Relaxed surfaces of Hf3Au4Sn4 (I-42m)

Miller indices refer to the conventional cell with roughly a = 6.4 Å, c = 12.8 Å. A slab's termination, or an adsorbate's site, needn't be the most stable one. Unless it was free, the lattice is the bulk crystal's, which may come from another functional.

A (101) slab (16 Au, 12 Hf and 16 Sn atoms), relaxed in r2SCAN:
44
Lattice="6.4224 0 0 0 14.3109 0 0 0 26.4786" pbc="T T F"
Sn 0.409 1.62 7.676
Au 4.623 6.174 8.303
Au 1.52 13.46 8.321
Sn 6.291 11.171 8.587
Sn 2.993 3.929 8.693
Hf 6.416 4.226 9.001
Hf 3.262 11.371 8.999
Au 1.71 9.305 9.692
Au 4.884 2.142 9.787
Sn 0.01 7.18 10.309
Hf 0.008 14.262 10.338
Hf 3.196 7.15 10.367
Sn 3.239 14.288 10.357
Au 1.69 5.012 11.018
Au 4.913 12.123 10.986
Hf 3.205 2.877 11.831
Hf 0.014 10.023 11.791
Sn 6.416 3.065 11.937
Sn 3.189 10.203 11.91
Au 1.515 0.774 12.435
Au 4.724 7.948 12.444
Sn 3.199 5.727 13.248
Sn 6.41 12.857 13.231
Au 4.726 3.499 14.043
Au 1.512 10.636 14.034
Sn 3.205 1.209 14.542
Hf 6.416 1.396 14.647
Sn 6.401 8.381 14.569
Hf 3.225 8.561 14.688
Au 1.702 6.461 15.493
Au 4.901 13.572 15.46
Sn 0.028 4.296 16.121
Hf 3.219 4.323 16.14
Hf 6.407 11.434 16.111
Sn 3.221 11.404 16.17
Au 1.672 2.131 16.691
Au 4.921 9.279 16.786
Hf 3.204 0.048 17.477
Hf 0.051 7.213 17.48
Sn 6.204 0.344 17.785
Sn 3.079 7.413 17.891
Au 4.731 5.124 18.157
Au 1.411 12.411 18.176
Sn 3.62 2.654 18.802

A (101) slab (8 Au, 6 Hf and 8 Sn atoms), relaxed in r2SCAN with the first 8 atoms held:
22
Lattice="6.4224 0 0 -3.2112 7.1554 0 0 0 25.708" pbc="T T F"
Au 1.686 5.005 10.996
Hf 3.211 2.857 11.804
Sn 0 3.047 11.9
Au 1.525 0.782 12.469
Sn 3.211 5.714 13.239
Au 4.736 3.491 14.01
Sn 3.211 1.226 14.579
Hf 0 1.416 14.674
Sn 0.382 1.631 7.643
Au -1.737 6.343 8.298
Sn 3.07 4.039 8.664
Hf 0.005 4.247 8.95
Au 4.883 2.168 9.748
Sn 3.23 0 10.362
Hf 3.203 7.135 10.35
Au 1.719 6.437 15.476
Hf 3.231 4.299 16.096
Sn 0.02 4.28 16.173
Au 1.715 2.155 16.753
Hf 3.279 0.086 17.437
Sn 6.224 0.395 17.892
Au -1.765 5.355 18.127

A (001) slab (16 Au, 12 Hf and 16 Sn atoms), relaxed in r2SCAN with the first 18 atoms held:
44
Lattice="6.4224 0 0 0 12.8447 0 0 0 27.7888" pbc="T T F"
Sn 3.211 0 12.254
Sn 0 3.211 12.254
Hf 3.211 3.211 12.254
Sn 3.211 6.422 12.254
Sn 0 9.634 12.254
Hf 3.211 9.634 12.254
Au 4.736 1.686 13.894
Au 1.686 4.736 13.894
Au 4.736 8.109 13.894
Au 1.686 11.158 13.894
Sn 0 0 15.239
Sn 0 6.422 15.239
Hf 3.211 0 15.451
Hf 0 3.211 15.451
Hf 3.211 6.422 15.451
Hf 0 9.634 15.451
Sn 3.211 3.211 15.663
Sn 3.211 9.634 15.663
Au 1.573 4.849 7.92
Au 1.573 11.271 7.92
Sn 3.341 3.081 8.726
Sn 3.341 9.504 8.726
Sn 6.302 0.121 9.009
Sn 6.302 6.543 9.009
Hf 3.359 0.142 9.149
Hf 6.281 3.063 9.149
Hf 3.359 6.564 9.149
Hf 6.281 9.486 9.149
Au 1.661 1.674 10.636
Au 4.749 4.762 10.636
Au 1.661 8.096 10.636
Au 4.749 11.184 10.636
Au 1.524 1.529 17.011
Au 4.893 4.899 17.011
Au 1.524 7.951 17.011
Au 4.893 11.321 17.011
Hf 0.073 6.35 18.626
Hf 0.073 12.772 18.626
Sn 0.261 3.371 18.743
Sn 3.051 6.161 18.743
Sn 0.261 9.794 18.743
Sn 3.051 12.584 18.743
Au 4.775 1.647 19.621
Au 4.775 8.07 19.621

A (100) slab (16 Au, 12 Hf and 16 Sn atoms), relaxed in r2SCAN:
44
Lattice="6.4224 0 0 0 12.7888 0 0 0 27.6833" pbc="T T F"
Au 4.93 1.834 7.778
Au 1.493 10.955 7.778
Sn 3.211 0 8.925
Sn 0.203 3.677 8.853
Sn 3.211 6.394 8.946
Sn 6.22 9.112 8.853
Hf 0 0 9.115
Hf 3.141 3.429 9.11
Hf 3.282 9.36 9.11
Au 1.547 1.666 10.536
Au 4.876 11.123 10.536
Au 4.829 4.794 10.724
Au 1.594 7.995 10.724
Sn 0 0 12.216
Sn 3.255 3.011 12.227
Hf 0.046 3.218 12.213
Hf 3.211 6.394 12.236
Hf 6.377 9.571 12.213
Sn 3.167 9.778 12.227
Sn 0 6.394 12.333
Au 1.728 4.737 13.787
Au 4.694 8.052 13.787
Au 4.939 1.658 13.897
Au 1.483 11.131 13.897
Hf 0 0 15.448
Sn 3.211 0 15.35
Hf 3.257 3.177 15.47
Sn 0.044 3.383 15.456
Sn 3.211 6.394 15.467
Sn 6.379 9.406 15.456
Hf 3.165 9.612 15.47
Au 1.617 1.6 16.959
Au 4.805 11.188 16.959
Au 4.758 4.728 17.148
Au 1.665 8.061 17.148
Hf 6.352 2.965 18.573
Hf 3.211 6.394 18.568
Hf 0.07 9.824 18.573
Sn 0 0 18.737
Sn 3.414 2.717 18.83
Sn 0 6.394 18.758
Sn 3.008 10.072 18.83
Au 1.719 4.561 19.905
Au 4.704 8.228 19.905

A (112) slab (12 Au, 9 Hf and 12 Sn atoms), relaxed in r2SCAN with the first 11 atoms held:
33
Lattice="7.843 0 0 0 9.0826 0 0 0 24.3793" pbc="T T F"
Sn 5.018 4.541 11.203
Sn 1.269 2.271 11.325
Sn 1.269 6.812 11.325
Sn 5.364 0 11.448
Au 2.673 0 12.182
Au 6.46 2.385 12.227
Au 6.46 6.698 12.227
Au 2.541 4.541 12.369
Hf 3.876 2.271 13.177
Hf 7.797 4.541 13.177
Hf 3.876 6.812 13.177
Sn 7.707 0 7.609
Sn 3.84 2.4 7.979
Sn 0.222 4.541 7.963
Sn 3.84 6.682 7.979
Au 1.237 2.163 8.494
Au 5.37 4.541 8.475
Au 1.237 6.92 8.494
Au 5.149 0 8.661
Hf 2.553 0 9.427
Hf 6.517 2.256 9.437
Hf 6.517 6.826 9.437
Sn 2.302 0 14.864
Sn 6.49 2.273 15.053
Sn 6.49 6.81 15.053
Sn 2.797 4.541 15.176
Au 0.086 4.541 15.938
Au 3.844 2.114 15.967
Au 3.844 6.968 15.967
Au 7.74 0 16.302
Hf 1.265 2.255 16.666
Hf 1.265 6.827 16.666
Hf 5.158 0 16.798

A (102) slab (20 Au, 15 Hf and 20 Sn atoms), relaxed in r2SCAN:
55
Lattice="6.4224 0 0 0 18.1257 0 0 0 24.3636" pbc="T T F"
Sn 6.281 6.525 7.218
Sn 6.169 16.075 7.383
Sn 6.257 2.279 7.454
Au 1.529 8.761 7.633
Au 1.394 13.811 7.626
Hf 3.204 2.277 7.746
Hf 3.264 6.605 7.678
Au 1.674 4.453 7.754
Sn 0.406 11.259 7.817
Hf 3.126 15.956 7.812
Au 1.522 0.07 7.885
Sn 3.246 13.393 9.678
Au 4.911 6.74 9.806
Hf 0.022 8.949 9.826
Sn 3.25 9.005 9.847
Au 4.738 2.355 9.936
Au 4.96 11.238 9.944
Hf 0.013 13.574 9.903
Au 4.799 15.751 9.928
Hf 0.011 4.496 9.957
Sn 3.316 18.123 9.961
Sn 3.171 4.66 10.123
Sn 0.031 2.071 12.056
Au 1.529 9.096 12.079
Hf 3.241 11.257 12.115
Au 1.746 13.569 12.069
Hf 3.241 2.238 12.249
Sn 6.405 6.748 12.182
Sn 0.048 15.811 12.182
Hf 3.255 15.811 12.182
Au 1.529 4.4 12.284
Sn 0.031 11.425 12.308
Au 1.746 18.052 12.294
Sn 3.171 8.835 14.241
Au 4.96 2.258 14.419
Hf 0.011 9 14.407
Au 4.738 11.14 14.427
Sn 3.316 13.498 14.402
Au 4.799 15.871 14.436
Hf 0.022 4.546 14.538
Sn 3.25 4.491 14.516
Hf 0.013 18.048 14.461
Au 4.911 6.755 14.557
Sn 3.246 0.103 14.686
Sn 0.406 2.237 16.547
Au 1.522 13.426 16.479
Au 1.674 9.043 16.61
Hf 3.204 11.219 16.618
Hf 3.126 15.666 16.551
Au 1.529 4.735 16.73
Hf 3.264 6.891 16.686
Au 1.394 17.81 16.738
Sn 6.257 11.217 16.909
Sn 6.169 15.546 16.981
Sn 6.281 6.971 17.145

A (213) slab (20 Au, 15 Hf and 20 Sn atoms), relaxed in r2SCAN with the first 20 atoms held:
55
Lattice="7.843 0 0 2.6295 14.118 0 0 0 27.0285" pbc="T T F"
Sn 7.993 11.658 11.31
Au 9.089 9.153 11.436
Hf 2.584 6.823 11.787
Sn 3.899 13.882 11.787
Au 5.302 11.466 12.019
Sn 5.018 1.987 12.264
Hf 6.505 9.014 12.383
Au 9.089 13.755 12.687
Sn 1.269 4.146 12.978
Au 2.541 1.681 13.389
Hf 6.505 13.396 13.574
Sn 5.364 6.305 13.692
Au 6.46 3.799 13.818
Hf 7.797 1.469 14.169
Sn 9.112 8.528 14.169
Au 2.673 6.112 14.401
Sn 5.018 10.752 14.646
Hf 3.876 3.66 14.765
Au 6.46 8.402 15.069
Sn 9.112 12.911 15.36
Sn 2.364 12.536 7.55
Au 3.734 10.156 8.024
Sn 3.813 0.7 8.615
Au 7.652 12.267 8.64
Hf 8.98 9.942 8.88
Au 1.191 0.301 8.984
Sn 8.094 2.791 9.158
Hf 5.105 12.066 9.369
Au 5.382 2.664 9.647
Sn 3.866 4.891 9.696
Sn 7.698 7.37 9.666
Hf 6.488 0.174 9.931
Au 1.251 5.026 10.258
Sn 3.887 9.432 10.672
Au 5.215 7.023 10.974
Hf 6.55 4.679 11.131
Au 2.538 10.434 15.761
Hf 3.855 8.044 15.953
Sn 2.765 0.95 16.113
Au 6.446 12.531 16.19
Sn 6.505 3.171 16.571
Hf 7.827 10.222 16.58
Au 7.917 0.72 16.833
Sn 2.36 5.406 16.988
Hf 3.864 12.415 17.186
Au 3.856 3.08 17.517
Sn 6.536 7.561 17.723
Hf 1.267 2.752 18.141
Au 7.795 5.058 18.367
Au 3.946 7.217 18.612
Sn 2.924 9.884 18.556
Hf 5.21 4.912 18.845
Hf 9.18 7.275 19.042
Sn 6.093 11.74 18.951
Au 7.963 9.784 19.163
